Relaxed structures from a DFT study of interstitial Ir in Al2O3 (R-3c)

They can include metastable forms and reference structures, such as a clean host or a free molecule. Learned potentials proposed many of the starting structures, and made any amorphous part.

A periodic cell (Al76IrO114, charge +3), relaxed in HSE06:
191
Lattice="4.7596 10.9917 -4.3321 7.1393 -9.6178 -4.3321 -11.8989 -1.374 -4.3321" pbc="T T T"
Al 0.023 -0.018 -11.049
Al 0.003 -2.757 -10.582
Al 2.384 1.382 -10.586
Al -2.38 1.374 -10.391
O -3.105 -2.869 -9.756
O 4.034 -1.253 -9.755
O 1.465 0.002 -9.754
O 4.039 1.268 -9.759
O 1.657 2.868 -9.756
O -3.114 5.391 -9.754
O -3.105 -5.391 -9.744
O -0.923 -4.125 -9.741
O 1.65 -2.855 -9.747
O -0.715 -1.271 -9.748
O -3.314 -0.014 -9.718
O 6.215 -0.004 -9.744
O -0.71 1.259 -9.718
O -3.115 2.878 -9.718
O -0.922 4.139 -9.748
Al -4.75 -5.48 -8.896
Al -0.004 -5.488 -8.906
Al -2.37 -1.401 -8.921
Al 2.389 -1.373 -8.914
Al 7.126 -1.378 -8.895
Al 4.741 2.75 -8.896
Al -4.788 2.753 -8.921
Al 0.018 2.77 -8.921
Al -2.385 6.878 -8.914
Al -4.73 -8.198 -8.375
Al -2.377 -4.13 -8.42
Al 2.37 -4.108 -8.432
Al -4.779 -0.025 -8.421
Al 0.032 -0.003 -8.421
Al 4.756 0.005 -8.424
Al 9.543 -0.048 -8.375
Al 2.386 4.129 -8.42
Al -2.393 4.152 -8.421
Al -4.762 8.239 -8.424
O -3.864 -9.621 -7.597
O -1.662 -8.355 -7.587
O 0.706 -6.752 -7.583
O -4.017 -6.741 -7.573
O -6.212 -5.498 -7.591
O -1.456 -5.492 -7.575
O 3.336 -5.513 -7.583
O -4.029 -4.235 -7.583
O 0.74 -4.241 -7.568
O 5.495 -4.244 -7.583
O -6.418 -2.639 -7.589
O -1.639 -2.646 -7.581
O 3.116 -2.64 -7.584
O 7.873 -2.626 -7.587
O -3.84 -1.404 -7.6
O 0.932 -1.373 -7.574
O 5.691 -1.367 -7.587
O 10.448 -1.394 -7.573
O -6.415 -0.12 -7.574
O -1.646 -0.134 -7.63
O 3.115 -0.116 -7.589
O 7.878 -0.087 -7.597
O -4.053 1.493 -7.63
O 0.757 1.499 -7.6
O 5.488 1.492 -7.591
O -6.233 2.743 -7.581
O -1.441 2.764 -7.63
O 3.302 2.75 -7.583
O -4.056 4.028 -7.6
O 0.732 4.027 -7.581
O 5.467 4.015 -7.573
O -6.413 5.607 -7.583
O -1.656 5.616 -7.574
O 3.104 5.608 -7.575
O -3.837 6.879 -7.589
O 0.923 6.884 -7.568
O -6.416 8.13 -7.591
O -1.651 8.142 -7.584
O -4.041 9.735 -7.587
O -6.37 -8.35 -7.501
O 10.232 1.448 -7.501
O 8.037 2.781 -7.501
Al -2.38 1.374 -6.963
Al -4.772 -2.76 -6.751
Al 2.397 1.37 -6.751
Al -4.765 5.513 -6.75
Al -2.372 -6.863 -6.73
Al -7.135 -6.841 -6.717
Al 2.292 -6.789 -6.738
Al 9.52 -2.758 -6.73
Al 0.017 -2.75 -6.744
Al 4.764 -2.721 -6.745
Al -7.15 1.361 -6.744
Al 7.112 1.363 -6.717
Al -0.007 5.512 -6.744
Al 4.75 5.5 -6.73
Al -2.405 9.609 -6.745
Al -0.028 -5.479 -6.252
Al -7.155 -1.383 -6.27
Al -2.377 -1.432 -6.302
Al 2.396 -1.383 -6.27
Al 7.144 -1.381 -6.254
Al -9.491 2.764 -6.252
Al -4.812 2.775 -6.302
Al 0.049 2.78 -6.302
Al 2.379 6.838 -6.252
Al -2.38 6.889 -6.27
Al 7.13 6.87 -6.254
Al 2.288 -9.631 -6.244
Al -4.753 -5.488 -6.25
Al 4.793 -5.409 -6.243
Al 4.749 2.751 -6.25
O -3.219 0.049 -5.578
O -0.813 1.31 -5.578
O -3.108 2.764 -5.578
O 4.03 -9.578 -5.425
O 6.28 -8.208 -5.425
O 1.66 -8.105 -5.404
O -0.918 -6.863 -5.412
O 3.968 -6.945 -5.425
O -3.105 -5.606 -5.409
O 1.679 -5.614 -5.414
O 6.428 -5.629 -5.404
O -5.492 -4.013 -5.415
O -0.728 -4.001 -5.411
O 4.028 -4.006 -5.412
O -3.308 -2.753 -5.409
O 6.218 -2.758 -5.427
O -8.071 -2.749 -5.422
O 1.454 -2.742 -5.413
O -10.243 -1.485 -5.412
O -5.513 -1.513 -5.421
O -0.749 -1.469 -5.399
O 4.037 -1.493 -5.422
O -7.862 0.112 -5.413
O 1.687 0.105 -5.422
O 6.408 0.104 -5.422
O -10.461 1.353 -5.414
O -5.658 1.383 -5.399
O 3.841 1.373 -5.415
O -7.861 2.631 -5.411
O 1.659 2.634 -5.409
O 6.396 2.628 -5.416
O -5.491 4.242 -5.409
O -0.733 4.209 -5.399
O 4.028 4.236 -5.409
O -3.314 5.531 -5.421
O 1.449 5.493 -5.411
O 6.207 5.497 -5.424
O -0.732 6.753 -5.413
O 4.022 6.759 -5.412
O 1.642 8.384 -5.414
O 6.401 8.361 -5.427
O 3.809 9.613 -5.404
Al -2.385 -4.128 -4.573
Al 2.383 -4.108 -4.563
Al -4.823 -0.054 -4.619
Al -9.509 -0.009 -4.563
Al 0.078 -0.027 -4.619
Al 4.755 -0.008 -4.581
Al 2.388 4.121 -4.574
Al -2.395 4.204 -4.619
Al 4.767 8.228 -4.564
Ir -2.38 1.374 -4.401
Al 4.759 -8.243 -4.179
Al -4.767 -2.762 -4.1
Al 0.001 -2.767 -4.098
Al 4.765 -2.747 -4.092
Al -7.157 1.383 -4.098
Al 2.396 1.375 -4.1
Al 0.016 5.507 -4.098
Al 4.751 5.498 -4.088
Al 2.325 -6.866 -4.043
O 3.125 -5.405 -3.265
O 0.928 -4.131 -3.255
O -1.645 -2.882 -3.25
O 3.109 -2.871 -3.255
O 0.716 -1.263 -3.251
O -4.033 -1.224 -3.25
O -6.211 0.012 -3.251
O 3.294 -0.004 -3.252
O 0.696 1.242 -3.25
O 0.939 4.139 -3.251
O -1.523 -0.026 -3.156
O -4.022 1.332 -3.156
O -1.596 2.817 -3.156
O 3.096 2.854 -3.236
O 3.111 5.381 -3.243
Al -2.406 -1.489 -2.406
Al 2.4 -1.391 -2.413
Al 0.113 2.784 -2.406
Al -2.38 1.374 -2.14
Al 0.058 -0.072 -1.911

A periodic cell (Al76IrO114, charge +3), relaxed in HSE06:
191
Lattice="4.7596 10.9917 -4.3321 7.1393 -9.6178 -4.3321 -11.8989 -1.374 -4.3321" pbc="T T T"
Al -0.019 -0.003 -11.057
Al 4.76 0 -10.674
Al -0.006 -2.748 -10.591
Al -2.374 1.375 -10.582
Al 2.334 1.421 -10.548
O -3.106 -5.382 -9.755
O -0.924 -4.117 -9.757
O 1.655 -2.86 -9.761
O 1.474 -0.001 -9.758
O -3.12 5.356 -9.752
O -3.105 -2.863 -9.745
O -0.723 -1.26 -9.746
O 4.045 -1.301 -9.685
O -3.297 -0.003 -9.744
O 6.243 0.031 -9.685
O -0.721 1.263 -9.745
O 3.991 1.269 -9.685
O -3.106 2.851 -9.741
O 1.638 2.88 -9.74
O -0.929 4.128 -9.736
Al -4.754 -5.499 -8.913
Al 0.004 -5.455 -8.913
Al -2.371 -1.38 -8.912
Al 2.354 -1.389 -8.886
Al 7.165 -1.389 -8.886
Al -4.76 2.754 -8.913
Al -0.007 2.753 -8.893
Al 4.76 2.778 -8.886
Al -2.348 6.74 -8.909
Al -4.793 -8.22 -8.417
Al -2.372 -4.127 -8.437
Al 2.38 -4.128 -8.416
Al -4.733 0.015 -8.444
Al -0.009 0.006 -8.418
Al 9.524 0.003 -8.416
Al -2.384 4.08 -8.417
Al 2.375 4.125 -8.416
Al -4.856 8.152 -8.421
Al 4.76 0 -8.219
O -3.841 -9.618 -7.577
O -6.416 -8.354 -7.573
O -1.661 -8.382 -7.582
O -4.032 -6.762 -7.579
O 0.741 -6.73 -7.578
O -6.215 -5.493 -7.569
O -1.451 -5.502 -7.594
O 3.305 -5.497 -7.575
O -4.018 -4.255 -7.59
O 0.727 -4.226 -7.589
O 5.487 -4.238 -7.585
O -6.37 -2.643 -7.645
O -1.658 -2.638 -7.585
O 3.099 -2.64 -7.582
O 7.868 -2.642 -7.586
O -3.854 -1.374 -7.571
O 0.918 -1.372 -7.586
O 5.691 -1.388 -7.551
O 10.435 -1.38 -7.589
O -6.424 -0.074 -7.645
O -1.656 -0.114 -7.583
O 3.092 -0.113 -7.551
O 7.876 -0.118 -7.582
O -4.035 1.486 -7.569
O 0.726 1.489 -7.585
O 5.496 1.5 -7.551
O 10.247 1.488 -7.575
O -1.456 2.742 -7.573
O 8.066 2.749 -7.585
O -6.205 2.769 -7.59
O 3.304 2.758 -7.582
O -4.027 4.011 -7.579
O 0.727 4.008 -7.575
O 5.493 4.013 -7.586
O -6.409 5.616 -7.594
O -1.649 5.604 -7.577
O 3.117 5.605 -7.589
O 0.941 6.845 -7.578
O -3.81 6.874 -7.583
O -6.441 8.128 -7.578
O -1.574 8.146 -7.571
O -4.057 9.656 -7.571
Al -4.714 -2.795 -6.782
Al -7.121 1.437 -6.782
Al -7.143 -6.875 -6.739
Al -2.383 -6.852 -6.736
Al 2.387 -6.853 -6.725
Al 4.751 -2.776 -6.743
Al 9.523 -2.752 -6.748
Al -0.005 -2.749 -6.748
Al -7.139 -1.374 -6.656
Al -2.374 1.373 -6.739
Al 2.36 1.395 -6.743
Al 7.168 1.38 -6.743
Al -4.773 5.484 -6.736
Al 0.012 5.481 -6.725
Al 4.761 5.501 -6.748
Al -4.756 -5.514 -6.262
Al 0.003 -5.491 -6.259
Al 4.758 -5.501 -6.25
Al -2.361 -1.372 -6.272
Al 2.351 -1.381 -6.254
Al 7.159 -1.396 -6.254
Al -9.531 2.763 -6.272
Al -4.746 2.76 -6.262
Al -0.003 2.752 -6.25
Al 4.768 2.776 -6.254
Al 2.382 6.864 -6.259
Al 7.132 6.852 -6.272
Al 2.443 -9.602 -6.216
Al -2.398 6.807 -6.216
O 4.055 -9.729 -5.408
O 1.642 -8.146 -5.426
O 6.419 -8.13 -5.404
O -0.924 -6.873 -5.429
O 3.835 -6.877 -5.413
O -3.107 -5.604 -5.419
O 1.65 -5.614 -5.414
O 6.403 -5.605 -5.409
O -5.478 -3.984 -5.415
O -0.723 -4.012 -5.425
O 4.026 -4.013 -5.412
O -8.011 -2.808 -5.427
O 6.215 -2.758 -5.415
O -3.298 -2.749 -5.421
O 1.453 -2.749 -5.413
O -10.23 -1.508 -5.415
O -0.728 -1.489 -5.423
O 4.023 -1.5 -5.446
O -5.462 -1.413 -5.427
O -7.945 0.098 -5.427
O -3.078 0.116 -5.42
O 1.644 0.118 -5.415
O 6.427 0.112 -5.446
O -10.46 1.398 -5.42
O -5.709 1.369 -5.415
O -0.916 1.38 -5.409
O 3.828 1.388 -5.446
O -7.87 2.64 -5.421
O -3.11 2.628 -5.404
O 1.651 2.641 -5.412
O 6.42 2.639 -5.415
O -5.492 4.233 -5.419
O -0.733 4.239 -5.413
O 4.032 4.238 -5.413
O -3.314 5.474 -5.408
O 1.453 5.499 -5.414
O 6.214 5.496 -5.423
O -0.737 6.773 -5.426
O 4.027 6.754 -5.425
O 1.65 8.359 -5.429
O 6.408 8.352 -5.421
O 3.84 9.615 -5.419
Al 4.76 0 -4.779
Al 4.768 -8.24 -4.561
Al -2.346 -4.146 -4.58
Al 2.37 -4.127 -4.58
Al -9.647 0.038 -4.577
Al -0.005 -0.003 -4.581
Al -4.663 0.092 -4.577
Al -2.38 4.113 -4.561
Al 2.381 4.132 -4.58
Al 4.722 8.226 -4.58
Ir -7.139 -1.374 -4.333
Al 2.389 -6.865 -4.086
Al -4.631 -2.786 -4.089
Al -0.008 -2.752 -4.105
Al 4.759 -2.778 -4.112
Al -2.342 1.391 -4.085
Al 2.354 1.389 -4.112
Al -7.171 1.504 -4.089
Al -0.001 5.485 -4.086
Al 4.76 5.505 -4.105
O 3.109 -5.378 -3.251
O 0.925 -4.115 -3.253
O -1.659 -2.862 -3.262
O 0.704 -1.263 -3.258
O -4.048 -1.241 -3.25
O 3.276 -0.031 -3.313
O 0.927 4.118 -3.251
O 3.113 5.378 -3.253
O 3.117 -2.846 -3.239
O -1.46 0.002 -3.247
O -6.267 0.059 -3.239
O -4.028 1.265 -3.245
O 0.73 1.259 -3.237
O 3.116 2.845 -3.239
O -1.647 2.864 -3.241
Al -2.363 -1.38 -2.404
Al 2.316 -1.39 -2.45
Al -0.002 2.753 -2.406
Al -0.017 0.006 -1.93

A periodic cell (Al76IrO114, charge +2, net moment 1 μB), relaxed in HSE06:
191
Lattice="4.7596 10.9917 -4.3321 7.1393 -9.6178 -4.3321 -11.8989 -1.374 -4.3321" pbc="T T T"
Al 0.02 -0.02 -11.056
Al 0.004 -2.761 -10.583
Al 2.379 1.382 -10.591
Al -2.382 1.373 -10.409
O -3.102 -2.871 -9.758
O -0.712 -1.275 -9.757
O 4.03 -1.261 -9.756
O 1.467 -0.009 -9.771
O 1.658 2.88 -9.778
O -0.918 4.142 -9.758
O -3.111 5.393 -9.756
O -3.106 -5.392 -9.745
O -0.922 -4.129 -9.742
O 1.651 -2.862 -9.746
O -3.313 -0.016 -9.726
O 6.203 -0.009 -9.731
O -0.71 1.258 -9.736
O 4.025 1.264 -9.747
O -3.111 2.88 -9.726
Al -4.751 -5.48 -8.896
Al -0.004 -5.493 -8.904
Al -2.365 -1.398 -8.924
Al 2.388 -1.378 -8.915
Al 7.126 -1.38 -8.892
Al 4.721 2.75 -8.875
Al -4.775 2.755 -8.911
Al 0.024 2.768 -8.938
Al -2.386 6.879 -8.91
Al -4.737 -8.195 -8.386
Al -2.379 -4.128 -8.421
Al 2.377 -4.12 -8.429
Al -4.763 -0.018 -8.409
Al 0.038 0.006 -8.426
Al 4.759 0.003 -8.421
Al 9.541 -0.042 -8.383
Al -2.386 4.146 -8.423
Al 2.387 4.136 -8.425
Al -4.768 8.235 -8.43
O -1.646 -0.144 -7.656
O 0.822 1.517 -7.682
O -1.425 2.769 -7.653
O -3.872 -9.621 -7.608
O -1.67 -8.358 -7.591
O -4.019 -6.738 -7.578
O 0.683 -6.75 -7.572
O -6.215 -5.494 -7.59
O -1.464 -5.489 -7.575
O 3.32 -5.52 -7.574
O -4.032 -4.232 -7.584
O 0.737 -4.241 -7.569
O 5.493 -4.236 -7.585
O -1.637 -2.651 -7.584
O -6.416 -2.637 -7.583
O 3.117 -2.644 -7.582
O 7.872 -2.631 -7.586
O -3.839 -1.414 -7.611
O 0.935 -1.37 -7.579
O 5.692 -1.371 -7.583
O 10.445 -1.395 -7.573
O -6.406 -0.116 -7.569
O 3.125 -0.124 -7.59
O 7.877 -0.091 -7.593
O -4.026 1.493 -7.623
O 5.483 1.487 -7.571
O -6.223 2.74 -7.574
O 3.308 2.759 -7.581
O -4.055 4.032 -7.61
O 0.741 4.038 -7.59
O -6.413 5.605 -7.58
O -1.655 5.614 -7.576
O 3.105 5.61 -7.572
O -3.84 6.874 -7.589
O 0.92 6.885 -7.569
O -6.417 8.125 -7.594
O -1.658 8.133 -7.581
O -4.055 9.729 -7.591
O -6.374 -8.348 -7.513
O 10.234 1.452 -7.511
O 8.044 2.779 -7.499
O 5.462 4.023 -7.545
Al -2.33 1.372 -6.927
Al 2.409 1.367 -6.759
Al -2.376 -6.864 -6.735
Al -7.135 -6.841 -6.72
Al 2.267 -6.796 -6.72
Al -4.768 -2.752 -6.743
Al 9.52 -2.759 -6.731
Al 0.017 -2.746 -6.745
Al 4.767 -2.728 -6.744
Al -7.144 1.362 -6.735
Al 7.115 1.362 -6.711
Al -4.762 5.504 -6.746
Al -0.006 5.512 -6.743
Al 4.749 5.508 -6.722
Al -2.42 9.598 -6.746
Al -4.753 -5.481 -6.252
Al -0.037 -5.476 -6.25
Al 4.79 -5.421 -6.251
Al -7.144 -1.378 -6.259
Al -2.378 -1.428 -6.304
Al 2.404 -1.386 -6.27
Al 7.144 -1.38 -6.252
Al -9.496 2.758 -6.254
Al -4.789 2.762 -6.292
Al 0.082 2.784 -6.326
Al 2.379 6.841 -6.253
Al -2.382 6.878 -6.267
Al 7.131 6.872 -6.253
Al 2.245 -9.611 -6.217
Al 4.758 2.756 -6.237
O -0.655 1.266 -5.752
O -3.211 0.023 -5.583
O -3.099 2.779 -5.594
O 6.255 -8.198 -5.457
O 4.02 -9.593 -5.407
O -0.926 -6.858 -5.406
O 3.95 -6.948 -5.427
O -3.107 -5.599 -5.411
O 1.665 -5.611 -5.405
O 6.425 -5.62 -5.397
O -5.494 -4.008 -5.414
O -0.729 -4 -5.409
O 4.029 -4.01 -5.412
O -3.307 -2.758 -5.413
O 6.22 -2.756 -5.424
O -8.073 -2.746 -5.42
O 1.459 -2.746 -5.417
O -10.258 -1.485 -5.424
O -5.504 -1.498 -5.408
O -0.741 -1.478 -5.408
O 4.044 -1.495 -5.419
O -7.87 0.112 -5.415
O 1.719 0.1 -5.425
O 6.412 0.104 -5.417
O -10.47 1.35 -5.42
O -5.659 1.382 -5.386
O 3.855 1.376 -5.411
O -7.866 2.629 -5.409
O 1.686 2.642 -5.422
O 6.405 2.632 -5.406
O -5.491 4.235 -5.409
O -0.718 4.211 -5.408
O 4.033 4.241 -5.397
O -3.309 5.52 -5.415
O 1.454 5.496 -5.409
O 6.211 5.501 -5.417
O -0.731 6.753 -5.413
O 4.023 6.759 -5.41
O 1.64 8.377 -5.411
O 6.401 8.36 -5.426
O 3.81 9.605 -5.398
O 1.616 -8.103 -5.333
Al 0.072 0.003 -4.669
Al -2.387 -4.123 -4.572
Al 2.382 -4.11 -4.562
Al -9.52 -0.013 -4.57
Al -4.775 -0.024 -4.578
Al 4.762 -0.005 -4.574
Al 2.392 4.123 -4.571
Al -2.386 4.168 -4.614
Al 4.764 8.229 -4.564
Ir -2.319 1.372 -4.422
Al 4.763 -8.243 -4.209
Al 0.001 -2.754 -4.1
Al -4.771 -2.75 -4.098
Al 4.765 -2.744 -4.091
Al -7.157 1.369 -4.092
Al 2.4 1.376 -4.106
Al 0.013 5.501 -4.1
Al 4.757 5.494 -4.082
Al 2.314 -6.873 -4.03
O 3.121 -5.404 -3.264
O 0.926 -4.125 -3.252
O 3.11 -2.868 -3.254
O 0.725 -1.26 -3.264
O 0.696 1.249 -3.27
O 0.941 4.137 -3.25
O -1.647 -2.883 -3.249
O -4.043 -1.238 -3.238
O -6.257 -0.014 -3.24
O 3.302 0 -3.25
O -1.595 2.864 -3.157
O 3.101 2.854 -3.235
O 3.113 5.381 -3.24
O -1.513 -0.055 -3.134
O -4.177 1.284 -3.038
Al -2.416 -1.487 -2.406
Al 2.395 -1.382 -2.418
Al 0.092 2.777 -2.413
Al -2.459 1.359 -2.192
Al 0.032 -0.072 -1.94

A periodic cell (Al76IrO114, charge +2, net moment 1 μB), relaxed in HSE06:
191
Lattice="4.7596 10.9917 -4.3321 7.1393 -9.6178 -4.3321 -11.8989 -1.374 -4.3321" pbc="T T T"
Al -0.01 0.006 -11.068
Al 4.787 -0.072 -10.705
Al -0.003 -2.74 -10.591
Al -2.374 1.377 -10.587
Al 2.358 1.398 -10.581
O -0.928 -4.099 -9.751
O 1.654 -2.858 -9.755
O 1.472 -0.001 -9.759
O -0.721 1.264 -9.752
O 1.651 2.866 -9.755
O -3.115 -5.369 -9.746
O -3.109 -2.854 -9.738
O -0.726 -1.256 -9.747
O 4.045 -1.317 -9.665
O -3.298 0.001 -9.745
O 6.251 0.022 -9.679
O 4.017 1.243 -9.712
O -3.108 2.851 -9.743
O -0.924 4.121 -9.743
O -3.116 5.358 -9.742
Al -4.763 -5.492 -8.903
Al 0 -5.444 -8.913
Al -2.373 -1.374 -8.905
Al 2.355 -1.388 -8.886
Al 7.169 -1.396 -8.878
Al 0.003 2.748 -8.904
Al -4.764 2.756 -8.914
Al 4.762 2.762 -8.902
Al -2.353 6.754 -8.869
Al -4.789 -8.219 -8.42
Al -2.385 -4.119 -8.425
Al 2.382 -4.127 -8.416
Al -4.737 0.017 -8.444
Al -0.009 0.003 -8.425
Al 9.523 0.007 -8.418
Al -2.383 4.073 -8.417
Al 2.381 4.121 -8.426
Al -4.837 8.161 -8.423
Al 4.759 -0.002 -8.244
O -6.428 -0.054 -7.665
O -3.841 -9.61 -7.593
O -6.418 -8.351 -7.575
O -1.654 -8.375 -7.603
O -4.035 -6.753 -7.58
O 0.734 -6.728 -7.587
O -6.22 -5.483 -7.563
O -1.458 -5.491 -7.587
O 3.302 -5.497 -7.573
O -4.033 -4.236 -7.575
O 0.726 -4.221 -7.587
O 5.483 -4.24 -7.572
O -6.399 -2.614 -7.617
O -1.661 -2.634 -7.578
O 3.096 -2.641 -7.573
O 7.871 -2.637 -7.57
O -3.854 -1.369 -7.571
O 0.916 -1.372 -7.584
O 10.436 -1.371 -7.586
O -1.657 -0.115 -7.583
O 3.093 -0.113 -7.555
O 7.878 -0.116 -7.578
O -4.036 1.488 -7.575
O 0.727 1.483 -7.592
O 5.496 1.497 -7.558
O 10.248 1.492 -7.579
O -1.454 2.729 -7.579
O 3.307 2.75 -7.595
O -6.213 2.776 -7.599
O 8.066 2.75 -7.587
O -4.032 4.007 -7.579
O 0.733 3.998 -7.584
O 5.493 4.011 -7.592
O -6.411 5.618 -7.589
O -1.648 5.551 -7.566
O 3.124 5.601 -7.594
O 0.954 6.83 -7.572
O -3.815 6.863 -7.568
O -6.437 8.13 -7.581
O -4.087 9.668 -7.565
O 5.69 -1.385 -7.545
O -1.511 7.996 -7.425
Al 2.361 1.393 -6.75
Al -7.156 1.454 -6.792
Al 4.765 5.499 -6.75
Al -7.142 -6.87 -6.734
Al -2.383 -6.859 -6.744
Al 2.38 -6.856 -6.733
Al -4.741 -2.769 -6.748
Al 4.749 -2.771 -6.734
Al -0.008 -2.747 -6.743
Al 9.524 -2.739 -6.739
Al -2.379 1.37 -6.739
Al 7.164 1.382 -6.744
Al -4.769 5.487 -6.733
Al 0.016 5.466 -6.722
Al -7.169 -1.298 -6.624
Al -4.759 -5.503 -6.254
Al 0 -5.493 -6.263
Al -2.373 -1.376 -6.262
Al 2.352 -1.379 -6.253
Al -0.008 2.743 -6.259
Al -9.538 2.781 -6.276
Al -4.752 2.76 -6.264
Al 4.767 2.775 -6.263
Al 2.384 6.86 -6.259
Al 7.137 6.86 -6.265
Al 2.43 -9.604 -6.23
Al 4.752 -5.496 -6.248
Al 7.156 -1.389 -6.248
Al -2.365 6.793 -6.206
O -8.01 0.251 -5.573
O 3.826 1.388 -5.453
O 4.049 -9.728 -5.409
O 1.647 -8.143 -5.427
O 6.412 -8.125 -5.41
O -0.922 -6.879 -5.435
O 3.832 -6.873 -5.412
O -3.107 -5.61 -5.418
O 1.649 -5.611 -5.416
O 6.392 -5.597 -5.404
O -5.488 -3.988 -5.395
O -0.724 -4.012 -5.422
O 4.024 -4.007 -5.406
O -8.057 -2.834 -5.406
O -3.301 -2.753 -5.405
O 1.451 -2.747 -5.411
O 6.21 -2.746 -5.402
O -10.236 -1.497 -5.426
O -0.731 -1.489 -5.419
O 4.021 -1.494 -5.439
O -5.435 -1.421 -5.432
O -3.084 0.117 -5.417
O 1.639 0.119 -5.42
O 6.424 0.116 -5.442
O -10.476 1.417 -5.426
O -5.707 1.384 -5.429
O -0.919 1.374 -5.411
O -3.11 2.629 -5.409
O 1.645 2.641 -5.427
O 6.42 2.644 -5.425
O -7.873 2.696 -5.432
O -5.49 4.24 -5.419
O -0.729 4.222 -5.409
O 4.034 4.244 -5.426
O -3.309 5.472 -5.399
O 1.461 5.491 -5.417
O 6.215 5.5 -5.425
O -0.718 6.732 -5.373
O 4.028 6.758 -5.424
O 1.652 8.354 -5.422
O 6.395 8.35 -5.419
O 3.837 9.62 -5.418
Al 4.758 0.006 -4.754
Al 4.765 -8.237 -4.566
Al -2.353 -4.144 -4.577
Al 2.37 -4.124 -4.576
Al -0.006 -0.004 -4.58
Al -9.614 0.053 -4.615
Al -4.684 0.086 -4.575
Al -2.378 4.108 -4.56
Al 2.38 4.132 -4.587
Al 4.725 8.233 -4.578
Ir -7.141 -1.372 -4.333
Al 2.388 -6.864 -4.09
Al -4.667 -2.797 -4.051
Al -0.007 -2.751 -4.1
Al 4.755 -2.759 -4.095
Al -2.347 1.388 -4.087
Al 2.348 1.399 -4.12
Al -7.168 1.493 -4.128
Al -0.003 5.489 -4.078
Al 4.755 5.513 -4.106
O 0.925 -4.116 -3.254
O -1.655 -2.863 -3.255
O 0.709 -1.261 -3.257
O 3.266 -0.019 -3.319
O -6.224 0.089 -3.259
O 3.096 2.89 -3.292
O 3.106 5.399 -3.257
O 3.109 -5.378 -3.249
O 3.11 -2.846 -3.239
O -4.045 -1.248 -3.239
O -1.46 0.001 -3.247
O -4.017 1.271 -3.246
O 0.726 1.267 -3.243
O -1.651 2.863 -3.241
O 0.916 4.13 -3.248
Al -2.367 -1.38 -2.403
Al 2.327 -1.384 -2.435
Al -0.007 2.761 -2.406
Al -0.016 0.01 -1.931
